Relaxed crystal structures

CsSnI2Br (P4/mmm), relaxed in r2SCAN+rVV10:
{"group": "P4/mmm", "cell": {"a": 6.178, "c": 5.751}, "sites": [["Cs", "1a", 0, 0, 0], ["Sn", "1d", 0.5, 0.5, 0.5], ["I", "2e", 0, 0.5, 0.5], ["Br", "1c", 0.5, 0.5, 0]]}

RbSnBr3 (Pnma), relaxed in r2SCAN+rVV10:
{"group": "Pnma", "cell": {"a": 8.309, "b": 11.3, "c": 7.614}, "sites": [["Rb", "4c", 0.0864, 0.25, 0.966], ["Sn", "4b", 0, 0, 0.5], ["Br", "4c", 0.4809, 0.25, 0.0981], ["Br", "8d", 0.3067, 0.0483, 0.683]]}

ZrSnSe3 (Pnma), relaxed in r2SCAN+rVV10:
{"group": "Pnma", "cell": {"a": 9.707, "b": 3.859, "c": 14.481}, "sites": [["Zr", "4c", 0.159, 0.25, 0.049], ["Sn", "4c", 0.449, 0.75, 0.1657], ["Se", "4c", 0.9852, 0.75, 0.1102], ["Se", "4c", 0.3295, 0.75, 0.9886], ["Se", "4c", 0.2673, 0.25, 0.2187]]}

ZrSnSe3 (R-3), relaxed in r2SCAN+rVV10:
{"group": "R-3", "cell": {"a": 6.914, "c": 19.86}, "sites": [["Zr", "6c", 0, 0, 0.3432], ["Sn", "6c", 0, 0, 0.1434], ["Se", "18f", 0.3763, 0.0135, 0.0783]]}

ZrSnSe3 (P3m1), relaxed in r2SCAN+rVV10:
{"group": "P3m1", "cell": {"a": 3.82, "c": 10.871}, "sites": [["Zr", "1a", 0, 0, 0], ["Se", "1b", "1/3", "2/3", 0.1449], ["Sn", "1c", "2/3", "1/3", 0.4258], ["Se", "1a", 0, 0, 0.5696], ["Se", "1c", "2/3", "1/3", 0.858]]}
